Relaxed surfaces of BaSr7Zn8O16 (Pm)

Miller indices refer to the conventional cell with roughly a = 5.8 Å, b = 6.6 Å, c = 11.3 Å, beta = 90.1°. A slab's termination, or an adsorbate's site, needn't be the most stable one. Unless it was free, the lattice is the bulk crystal's, which may come from another functional.

A (012) slab (3 Ba, 48 O, 21 Sr and 24 Zn atoms), relaxed in r2SCAN with the first 44 atoms held:
96
Lattice="5.8353 0 0 0.1084 17.635 0 0 0 29.7439" pbc="T T F"
Sr 4.061 6.22 12.095
Zn 1.697 15.016 12.091
O 5.553 8.327 12.214
Sr 1.135 10.548 12.194
Zn 4.497 1.71 12.252
O 4.222 3.656 12.523
O 1.504 5.601 12.794
Zn 1.228 7.539 13.14
Sr 4.691 16.299 13.208
O 0.136 0.917 13.255
Sr 1.679 3.012 13.279
Zn 4.139 11.822 13.288
O 3.092 0.793 13.362
O 4.458 13.76 13.613
O 1.39 15.672 13.946
O 2.651 11.019 14.233
Sr 4.061 8.783 14.275
Zn 1.697 17.608 14.295
Zn 4.497 4.236 14.401
O 5.548 10.893 14.381
Sr 1.135 13.107 14.371
O 4.343 6.2 14.715
O 1.504 8.192 14.998
O 0.136 3.372 15.344
Zn 1.228 10.103 15.31
Sr 4.587 1.216 15.391
Ba 1.611 5.577 15.447
O 3.092 3.287 15.483
Zn 4.142 14.373 15.472
O 4.458 16.307 15.78
O 1.296 0.558 16.165
Zn 1.588 2.497 16.443
Sr 4.061 11.336 16.446
O 2.651 13.565 16.422
Sr 1.135 15.663 16.546
Zn 4.497 6.825 16.603
O 5.553 13.443 16.566
O 4.222 8.772 16.874
O 1.504 10.717 17.146
Zn 1.228 12.655 17.492
Sr 4.583 3.78 17.56
O 0.136 6.033 17.607
Sr 1.679 8.128 17.631
Zn 4.139 16.938 17.64
Zn 4.721 14.336 8.241
O 4.096 16.057 8.252
O 0.329 13.284 8.715
Sr 4.871 11.088 8.907
Sr 1.908 15.161 9.008
O 3.344 13.15 9.056
Zn 4.145 6.879 9.249
O 4.532 8.693 9.277
O 1.261 10.479 9.738
O 2.654 5.935 9.823
Zn 1.786 12.299 9.814
Sr 3.95 3.581 10.021
Sr 1.146 8.002 9.979
Zn 4.564 16.821 9.997
O 5.457 5.725 10.057
O 4.355 1.097 10.405
O 1.666 3.109 10.779
Zn 1.217 4.972 10.857
O 0.283 15.902 10.852
Ba 1.571 0.582 10.958
Sr 4.754 13.699 11.115
O 3.212 15.789 11.144
Zn 4.145 9.284 11.169
O 4.452 11.201 11.424
O 1.397 13.103 11.726
O 2.644 8.43 12.029
O 3.106 5.921 17.757
O 4.35 1.207 18.036
O 1.288 3.143 18.298
Sr 0.972 0.627 18.638
Zn 1.589 5.063 18.593
Sr 4.051 13.802 18.6
O 2.623 16.17 18.583
Zn 4.522 9.4 18.844
O 4.163 11.302 18.944
O 5.495 15.957 18.882
O 1.565 13.315 19.295
O 0.235 8.545 19.662
Sr 4.593 6.334 19.784
Zn 1.258 15.161 19.753
Zn 3.953 2.014 19.944
O 3.089 8.392 19.878
Ba 1.764 10.834 19.912
O 4.485 3.832 20.011
O 1.233 5.624 20.494
Zn 1.598 7.442 20.458
O 2.385 1.171 20.686
Sr 3.929 16.767 20.722
Sr 0.867 3.236 20.834
O 5.402 1.022 21.024
O 1.736 15.906 21.501
Zn 1.125 17.629 21.521

A (012) slab (3 Ba, 48 O, 21 Sr and 24 Zn atoms), relaxed in r2SCAN with the first 44 atoms held:
96
Lattice="5.8353 0 0 0.1084 17.635 0 0 0 29.7643" pbc="T T F"
Sr 4.061 8.783 12.126
Zn 1.697 17.608 12.147
O 5.548 10.893 12.232
Sr 1.135 13.107 12.222
Zn 4.497 4.236 12.252
O 4.343 6.2 12.567
O 1.504 8.192 12.849
Sr 4.587 1.216 13.242
O 0.136 3.372 13.195
Zn 1.228 10.103 13.161
O 3.092 3.287 13.334
Ba 1.611 5.577 13.298
Zn 4.142 14.373 13.323
O 4.458 16.307 13.631
O 1.296 0.558 14.016
Zn 1.588 2.497 14.294
Sr 4.061 11.336 14.297
O 2.651 13.565 14.273
O 5.553 13.443 14.417
Sr 1.135 15.663 14.397
Zn 4.497 6.825 14.455
O 4.222 8.772 14.725
O 1.504 10.717 14.997
Zn 1.228 12.655 15.343
Sr 4.583 3.78 15.411
O 0.136 6.033 15.458
Sr 1.679 8.128 15.482
Zn 4.139 16.938 15.491
O 3.092 5.909 15.565
O 4.349 1.24 15.816
O 1.282 3.152 16.149
O 2.651 16.134 16.436
Zn 1.588 5.089 16.498
Sr 4.061 13.899 16.478
Sr 1.027 0.587 16.574
Zn 4.497 9.351 16.603
O 5.548 16.008 16.584
O 4.343 11.315 16.918
O 1.504 13.308 17.201
O 0.136 8.488 17.547
Zn 1.228 15.219 17.513
Sr 4.587 6.332 17.594
Zn 4.034 1.854 17.675
Ba 1.611 10.693 17.65
O 4.242 1.005 8.262
Zn 4.67 16.837 8.253
Ba 1.691 0.293 8.827
O 0.302 15.82 8.769
Sr 4.863 13.639 8.947
O 3.315 15.718 9.051
Zn 4.15 9.432 9.281
O 4.528 11.248 9.302
O 1.264 13.058 9.778
O 2.658 8.491 9.868
Zn 1.758 14.904 9.858
Zn 4.49 1.782 10.046
Sr 3.945 6.112 10.023
Sr 1.15 10.566 10.013
O 5.463 8.282 10.081
O 4.176 3.66 10.425
O 1.655 5.613 10.698
Zn 1.218 7.491 10.835
O 0.209 0.956 10.965
Sr 1.702 3.091 11.15
Sr 4.734 16.284 11.137
O 3.09 0.777 11.17
Zn 4.143 11.852 11.195
O 4.445 13.776 11.453
O 1.382 15.694 11.768
O 2.643 11.006 12.047
O 3.108 8.414 17.724
O 4.353 3.755 18.055
O 1.302 5.67 18.369
O 2.515 1.069 18.609
Zn 1.587 7.598 18.592
Sr 4.042 16.352 18.636
Sr 0.979 3.173 18.666
O 5.393 0.862 18.914
Zn 4.531 11.989 18.957
O 4.09 13.867 18.953
O 1.553 15.806 19.346
Zn 1.15 0.036 19.785
Sr 4.574 8.885 19.809
O 0.254 11.258 19.849
Sr 1.836 13.385 19.767
Zn 3.961 4.577 19.981
O 3.118 10.985 19.995
O 4.482 6.401 20.066
O 1.22 8.242 20.465
Zn 1.588 10.074 20.564
O 2.395 3.724 20.715
Sr 3.827 1.684 20.753
Sr 0.881 5.81 20.862
O 5.416 3.581 21.034
O 1.63 0.821 21.514
Zn 1.024 2.546 21.541

A (10-1) slab (2 Ba, 32 O, 14 Sr and 16 Zn atoms), relaxed in r2SCAN with the first 28 atoms held:
64
Lattice="6.7163 0 0 0 12.7812 0 0 0 25.3879" pbc="T T F"
Zn 1.7 11.116 10.856
Zn 5.016 11.116 10.856
O 3.358 10.049 11.083
O 3.358 6.245 11.232
O 0 6.261 11.225
O 0 10.124 11.182
O 3.358 2.847 11.542
O 1.746 0.138 11.602
O 4.97 0.138 11.602
O 0 2.79 11.554
Sr 1.683 8.201 11.83
Sr 5.034 8.201 11.83
Zn 1.701 2.044 12.271
Zn 5.015 2.044 12.271
Zn 0 5.814 13.117
Zn 3.358 5.803 13.119
Ba 0 12.373 13.525
Sr 3.358 12.413 13.581
O 0 7.73 13.735
O 3.358 7.718 13.736
O 1.672 5.045 13.855
O 5.044 5.045 13.855
O 1.721 1.607 14.173
O 4.995 1.607 14.173
O 1.701 10.505 14.342
O 5.015 10.505 14.342
Zn 0 9.494 14.539
Zn 3.358 9.486 14.543
Zn 3.358 3.244 8.143
Zn 0 3.264 8.137
Ba 0 9.885 8.296
O 1.673 2.32 8.503
O 5.044 2.32 8.503
O 0 5.001 8.736
O 3.358 4.979 8.741
Sr 3.358 9.803 8.679
O 1.703 11.593 8.935
O 5.013 11.593 8.935
O 1.694 7.952 9.083
O 5.022 7.952 9.083
Zn 0 6.835 9.224
Zn 3.358 6.806 9.212
Sr 3.358 0.67 9.636
Sr 0 0.693 9.682
Sr 1.677 4.503 10.543
Sr 5.039 4.503 10.543
Sr 0 3.337 14.854
Sr 3.358 3.357 14.878
Sr 1.68 7.17 15.741
Sr 5.036 7.17 15.741
Zn 1.682 1.006 16.225
Zn 5.035 1.006 16.225
O 3.358 12.631 16.331
O 0 12.642 16.401
O 0 9.037 16.464
O 3.358 9.021 16.48
O 1.671 2.844 16.667
O 5.045 2.844 16.667
Sr 1.683 10.755 16.794
Sr 5.033 10.755 16.794
O 0 5.52 16.883
O 3.358 5.508 16.875
Zn 1.675 4.584 17.259
Zn 5.042 4.584 17.259

A (11-1) slab (3 Ba, 48 O, 21 Sr and 24 Zn atoms), relaxed in r2SCAN with the first 40 atoms held:
96
Lattice="8.8971 0 0 -3.7561 12.2168 0 0 0 28.4666" pbc="T T F"
O -1.028 7.938 11.929
O 2.471 11.54 11.879
Zn 2.353 4.071 12.004
Sr 3.677 6.975 12.02
Ba 0.186 10.267 12.327
Zn 5.241 1.014 12.38
O 1.428 5.791 12.492
O 4.836 9.265 12.458
O 5.866 5.602 12.576
O 6.684 2.298 12.82
Sr -0.769 4.42 12.978
Zn 0.438 7.332 13.128
Zn -2.99 10.71 13.296
Sr 1.993 1.437 13.443
O 3.408 3.591 13.613
O 8.661 0.072 13.857
O 4.27 0.258 13.894
O 1.54 8.728 14.015
Zn 4.89 4.84 14.066
Sr 6.206 7.752 14.076
Zn 7.743 1.783 14.413
Sr 2.677 11.074 14.431
O -0.496 6.398 14.63
O 3.966 6.558 14.553
O -1.606 10.098 14.596
O 0.331 3.021 14.89
Sr 1.765 5.199 15.037
Zn 2.973 8.103 15.191
Zn -0.423 11.499 15.382
Sr 4.525 2.227 15.504
O 5.954 4.374 15.682
O 6.741 1.018 15.902
O 2.4 0.882 15.999
O 4.042 9.497 16.049
Zn -1.474 5.63 16.124
Sr -0.151 8.533 16.14
Ba 5.256 11.825 16.447
Zn 1.414 2.573 16.5
O 6.498 7.35 16.612
O 1.009 10.824 16.578
Sr -1.389 5.4 8.038
O 5.194 4.372 8.297
O 0.768 4.275 8.479
O 1.777 0.971 8.735
Sr 2.853 3.149 8.655
O -0.45 7.533 8.745
Zn 0.035 0.392 8.835
Zn 4.588 5.831 9.218
O 7.574 1.719 9.445
Zn 0.566 8.947 9.393
Sr 2.035 12.082 9.432
O 4.383 11.026 9.635
O -0.043 10.72 9.657
Zn -0.092 3.219 9.847
O 5.325 7.298 10.037
Sr 1.062 6.152 10.067
Sr -2.53 9.49 10.133
Zn 2.741 0.201 10.215
O -1.204 4.892 10.45
O 3.319 4.878 10.464
O 2.128 8.577 10.544
O 4.281 1.426 10.675
Sr 5.61 3.549 10.819
Zn 6.832 6.55 11.081
Zn 3.424 9.918 11.152
Sr 8.331 0.683 11.575
O 0.89 2.838 11.578
O -2.063 11.676 11.731
O 2.015 7.153 16.713
O 2.864 3.828 16.909
Sr 4.33 5.969 16.888
Zn 5.485 8.899 17.349
Zn 5.769 0.067 17.422
Sr 7.01 3.1 17.697
O -0.529 5.188 17.83
O 4.934 1.733 18.047
O -2.149 10.225 18.009
O 0.447 1.805 18.05
Zn 1.02 6.417 18.241
Sr 2.514 9.332 18.324
Sr 2.693 0.506 18.467
Zn 3.848 3.405 18.634
O 3.468 11.586 18.562
O 0.066 8.14 18.677
O 4.514 7.794 18.825
O 5.09 4.909 19.012
Sr -2.008 6.793 19.035
Zn -0.56 9.883 19.058
Zn 8.071 0.841 19.272
Zn 3.728 6.214 19.641
Sr 0.885 3.537 19.832
O 1.965 5.719 19.77
O 0.383 11.292 19.794
O 2.959 2.396 20.018
O 7.526 2.325 20.205
Ba 5.167 1.205 20.685

A (010) slab (4 Ba, 64 O, 28 Sr and 32 Zn atoms), relaxed in r2SCAN:
128
Lattice="5.8353 0 0 0.2168 22.8527 0 0 0 29.2325" pbc="T T F"
Ba 1.996 15.442 7.857
O 4.316 16.254 8.028
O 5.74 19.827 7.951
O 2.8 20.059 7.999
Zn 1.413 18.813 8.137
Zn 4.336 21.063 8.122
O 1.377 11.887 8.195
Sr 4.902 12.557 8.232
Sr 4.276 18.343 9.297
Sr 1.31 21.399 9.447
O 1.698 17.494 9.492
O 4.711 22.288 9.489
O 3.172 2.943 9.641
O 0.282 3.068 9.573
O 1.744 6.72 9.675
Sr 1.176 10.015 9.725
O 3.365 13.993 9.697
O 0.441 14.276 9.717
Zn 4.752 15.459 9.704
Zn 1.694 1.87 9.79
Zn 4.623 4.084 9.814
Sr 4.023 7.397 9.778
O 4.684 10.91 9.83
Zn 1.838 12.828 9.807
Sr 4.659 1.387 10.948
Sr 1.738 4.582 10.904
O 1.406 0.479 11.047
O 5.77 19.834 11.109
O 2.815 20.075 11.143
Zn 4.354 21.236 11.132
O 4.356 5.41 11.173
Zn 1.445 18.631 11.162
O 4.448 16.548 11.339
Zn 1.31 7.425 11.394
O 5.586 8.55 11.4
O 2.745 8.836 11.397
Sr 1.929 15.581 11.354
Zn 4.237 10.041 11.499
O 1.517 11.848 11.495
Sr 4.861 12.9 11.483
Zn 1.682 1.585 12.729
O 3.223 2.755 12.735
O 0.24 2.951 12.667
O 4.69 22.355 12.737
Zn 4.587 4.189 12.798
O 1.732 17.65 12.835
Sr 4.27 18.604 12.778
Sr 1.35 21.379 12.778
O 1.629 6.404 13.008
O 0.388 14.325 13.032
Zn 4.734 15.59 13.05
Sr 4.16 7.276 13.09
Sr 1.224 9.973 13.127
Zn 1.833 12.917 13.134
O 3.332 14.149 13.057
O 4.585 10.994 13.187
O 1.394 0.525 14.392
Sr 4.7 1.492 14.384
Ba 1.726 4.262 14.447
O 5.759 19.923 14.443
Zn 4.353 21.367 14.41
O 4.46 5.211 14.514
Zn 1.44 18.715 14.472
O 2.858 20.132 14.454
O 4.569 16.638 14.719
Zn 1.332 7.288 14.761
O 5.651 8.496 14.789
O 2.75 8.706 14.778
Zn 4.245 9.941 14.822
O 1.503 11.952 14.841
Sr 4.808 12.918 14.849
Ba 1.834 15.688 14.786
O 4.694 22.421 16.046
Zn 1.725 1.491 16.099
Sr 4.268 18.703 16.142
Sr 1.333 21.4 16.106
O 3.223 2.723 16.175
O 0.279 2.899 16.2
Zn 4.626 4.164 16.183
O 1.737 17.83 16.225
O 1.624 6.224 16.397
Zn 4.696 15.615 16.435
Sr 4.162 7.178 16.454
Sr 1.242 9.953 16.454
O 4.582 10.929 16.495
Zn 1.79 13.012 16.504
O 3.332 14.181 16.497
O 0.348 14.378 16.566
O 1.409 0.422 17.738
Sr 4.752 1.474 17.749
Zn 4.345 21.468 17.733
Zn 1.419 18.851 17.839
O 5.695 19.977 17.833
O 2.854 20.263 17.835
Sr 1.821 4.155 17.879
O 4.339 5.122 17.894
Zn 1.337 7.205 18.071
O 5.661 8.408 18.123
O 2.707 8.648 18.089
Zn 4.245 9.809 18.1
O 4.464 16.837 18.06
O 1.515 11.905 18.185
Sr 4.768 12.814 18.284
Sr 1.846 16.009 18.329
Zn 1.73 1.402 19.425
Zn 1.803 13.297 19.443
Zn 4.732 15.51 19.418
O 4.793 22.336 19.403
O 3.256 2.566 19.535
O 0.333 2.85 19.515
Zn 4.644 4.033 19.529
Sr 4.131 18.823 19.454
Sr 1.285 21.441 19.508
O 3.281 14.369 19.592
O 1.853 18.146 19.558
O 1.589 6.067 19.741
O 4.603 10.862 19.744
O 0.391 14.494 19.66
Sr 1.202 9.973 19.785
Sr 4.168 6.916 19.936
O 1.269 0.461 21.038
Sr 4.794 1.131 21
Zn 1.304 7.387 21.096
Zn 4.228 9.637 21.11
O 4.208 4.828 21.204
O 2.692 8.633 21.234
O 5.632 8.401 21.281
Ba 1.888 4.015 21.376
